Relaxed surfaces of Al3SiCr2C (Fd-3m)

Miller indices refer to the conventional cell with roughly a = 11.0 Å. A slab's termination, or an adsorbate's site, needn't be the most stable one. Unless it was free, the lattice is the bulk crystal's, which may come from another functional.

A (311) slab (48 Al, 16 C, 32 Cr and 16 Si atoms, net moment 6.8 μB), relaxed in PBEsol with the first 45 atoms held:
112
Lattice="7.9442 0 0 3.9721 13.1396 0 0 0 27.8286" pbc="T T F"
Al 7.944 9.262 11.728
Cr 3.972 6.423 11.769
Al 5.521 10.965 11.872
Al 10.367 10.965 11.872
Cr 2.672 0.368 12.08
Cr 5.273 0.368 12.08
Al 7.944 0.241 12.352
Si 3.972 2.384 12.485
C 7.944 2.384 12.485
C 5.958 8.954 12.485
C 9.93 8.954 12.485
Al 7.944 4.528 12.618
Cr 2.672 4.4 12.89
Cr 5.273 4.4 12.89
Al 6.395 6.943 13.098
Al 9.493 6.943 13.098
Al 3.972 8.646 13.242
Cr 7.944 11.485 13.201
Al 1.592 2.196 13.914
Al 6.352 2.196 13.914
Cr 3.972 11.177 14.06
Si 3.972 5.969 14.179
C 7.944 5.969 14.179
Si 5.958 12.539 14.179
Si 9.93 12.539 14.179
Cr 3.972 0.761 14.298
Al 6.352 9.743 14.443
Al 9.536 9.743 14.443
Al 3.972 3.292 15.116
Cr 7.944 0.454 15.156
Al 1.549 4.996 15.26
Al 6.395 4.996 15.26
Cr 2.672 7.538 15.467
Cr 5.273 7.538 15.467
Al 7.944 7.411 15.74
C 1.986 2.985 15.872
C 5.958 2.985 15.872
Si 3.972 9.555 15.872
C 7.944 9.555 15.872
Al 7.944 11.698 16.005
Cr 5.273 11.571 16.278
Cr 10.616 11.571 16.278
Al 2.423 0.974 16.485
Al 5.521 0.974 16.485
Al 7.944 2.677 16.629
Al 2.357 0.459 6.719
Si 6.445 10.956 6.846
Si 8.047 5.369 7.326
Al 5.87 8.491 7.564
Cr 8.498 9.938 7.566
Si 10.045 11.813 7.602
Cr 4.569 12.202 7.704
Al 3.01 9.216 7.803
C 4.85 10.232 7.928
Al 2.251 4.492 7.959
Al 8.465 1.738 8.308
C 4.094 4.04 8.278
Al 5.997 4.036 8.281
Cr 7.814 12.463 8.385
Al 3.59 2.034 8.557
Cr 9.423 7.043 8.591
Al 4.106 6.206 8.815
Cr 6.743 6.453 8.94
C 6.855 2.485 9.165
Al 5.971 0.627 9.253
C 1.868 2.928 9.313
Si 7.626 8.579 9.347
Cr 6.225 10.593 9.311
Cr 9.13 10.312 9.436
Cr 8.223 4.17 9.608
Al 3.648 11.282 9.72
Al 5.703 13.073 9.802
Cr 3.55 3.955 10.355
Al 2.579 8.321 10.576
Al 5.405 8.334 10.567
Si 5.85 5.253 10.762
Si 1.933 5.686 10.793
Cr 7.762 6.683 10.795
Si 7.861 11.884 10.763
C 10.615 12.831 10.917
Al 6.359 2.655 11.111
Al 1.599 2.428 11.206
Cr 3.993 5.539 16.736
Al 6.374 9.338 17.209
Al 9.603 9.305 17.201
Si 7.936 0.199 17.49
Cr 7.988 5.376 17.504
Si 6.095 6.739 17.577
Si 9.908 6.72 17.579
Cr 4.042 7.987 17.647
C 9.3 11.271 17.552
Al 5.841 3.927 17.749
C 6.486 11.364 17.722
Al 2.125 3.906 17.807
C 3.992 4.281 18.35
C 4.811 0.838 18.563
Al 4.194 10.594 18.573
Cr 8.059 7.889 18.739
Cr 6.448 1.634 18.942
Cr 1.201 1.696 18.917
Al 6.965 13.023 18.886
Al 7.962 10.497 18.968
Al 9.916 12.322 19.153
Al 3.748 2.446 19.325
Si 7.841 3.682 19.354
Al 4.121 6.008 19.444
Cr 6.872 5.89 19.75
Cr 8.852 6.003 19.732
Al 10.384 8.215 19.666
Al 5.724 8.269 19.681
Cr 4.393 13.038 19.844
Al 5.536 3.838 20.572

A (311) slab (48 Al, 16 C, 32 Cr and 16 Si atoms, net moment 4.4 μB), relaxed in PBEsol with the first 53 atoms held:
112
Lattice="7.9442 0 0 3.9721 13.1396 0 0 0 28.8063" pbc="T T F"
Si 0 0 11.505
C 3.972 0 11.505
Si 1.986 6.57 11.505
Si 5.958 6.57 11.505
Cr 3.972 7.932 11.624
Al 2.38 3.774 11.769
Al 5.564 3.774 11.769
Al 3.972 10.463 12.442
Cr 7.944 7.624 12.483
Al 6.395 12.166 12.586
Al 9.493 12.166 12.586
Cr 1.301 1.569 12.793
Cr 6.644 1.569 12.793
Al 3.972 1.442 13.066
C 3.972 3.585 13.198
Si 7.944 3.585 13.198
C 5.958 10.155 13.198
C 9.93 10.155 13.198
Al 3.972 5.728 13.331
Cr 6.644 5.601 13.604
Cr 9.245 5.601 13.604
Al 5.521 8.144 13.811
Al 10.367 8.144 13.811
Cr 3.972 12.686 13.914
Al 7.944 9.847 13.955
Al 2.38 3.397 14.628
Al 5.564 3.397 14.628
Cr 7.944 12.378 14.773
Si 1.986 0.6 14.892
Si 5.958 0.6 14.892
C 3.972 7.17 14.892
Si 7.944 7.17 14.892
Cr 7.944 1.962 15.011
Al 5.564 10.944 15.156
Al 10.325 10.944 15.156
Al 7.944 4.493 15.829
Cr 3.972 1.654 15.87
Al 2.423 6.197 15.973
Al 5.521 6.197 15.973
Cr 6.644 8.739 16.18
Cr 9.245 8.739 16.18
Al 3.972 8.612 16.453
C 1.986 4.185 16.586
C 5.958 4.185 16.586
C 3.972 10.755 16.586
Si 7.944 10.755 16.586
Al 3.972 12.899 16.718
Cr 6.644 12.771 16.991
Cr 9.245 12.771 16.991
Al 1.549 2.174 17.198
Al 6.395 2.174 17.198
Al 3.972 3.878 17.342
Cr 7.944 6.717 17.301
Cr 7.366 11.594 7.947
Si 1.959 0.275 8.015
Si 3.899 6.063 8.126
Al 6.217 9.369 8.114
Si 9.751 12.291 8.076
Cr 4.267 11.571 8.24
Al 1.268 2.7 8.262
Cr 4.273 1.075 8.368
Al 6.395 2.715 8.485
Al 9.055 9.794 8.526
Al 9.408 5.515 8.643
Al 6.361 5.396 8.87
Cr 7.7 0.517 9.018
Al 3.769 3.417 9.158
Cr 2.509 7.744 9.405
Cr 5.215 7.485 9.467
C 7.148 10.515 9.55
Al 7.85 7.5 9.681
Si 4.186 9.506 9.74
Cr 5.529 11.704 9.849
C 1.77 4.006 9.884
C 6.813 3.929 10.097
Cr 10.869 11.365 10.143
Al 8.432 11.836 10.162
Al 2.503 1.051 10.491
Cr 3.777 5.528 10.458
Al 5.519 1.176 10.596
Al 8.12 2.535 10.685
Cr 8.021 5.089 11.104
Al 6.477 9.407 11.142
Al 9.479 9.382 11.291
Al 5.503 10.361 17.928
Al 10.39 10.361 17.93
C 7.944 1.379 18.006
Cr 7.955 8.97 18.204
Si 3.974 1.392 18.332
Cr 3.976 6.446 18.255
Si 5.833 7.817 18.254
Si 10.063 7.814 18.253
Al 1.872 5.045 18.515
Al 6.079 5.04 18.512
C 5.833 12.098 18.749
C 10.054 12.099 18.746
C 7.947 5.362 18.818
Al 7.945 11.775 19.097
Al 1.377 0.713 19.465
Al 6.57 0.711 19.466
Al 7.948 3.386 19.65
Cr 2.633 2.881 19.77
Cr 5.318 2.88 19.776
Cr 3.976 8.682 19.795
Al 3.977 11.405 19.835
C 7.948 10.035 19.938
Al 7.956 6.953 20.09
Si 3.974 4.857 20.186
Cr 2.689 6.913 20.446
Cr 5.282 6.899 20.447
Al 6.307 9.241 20.558
Al 9.594 9.25 20.557
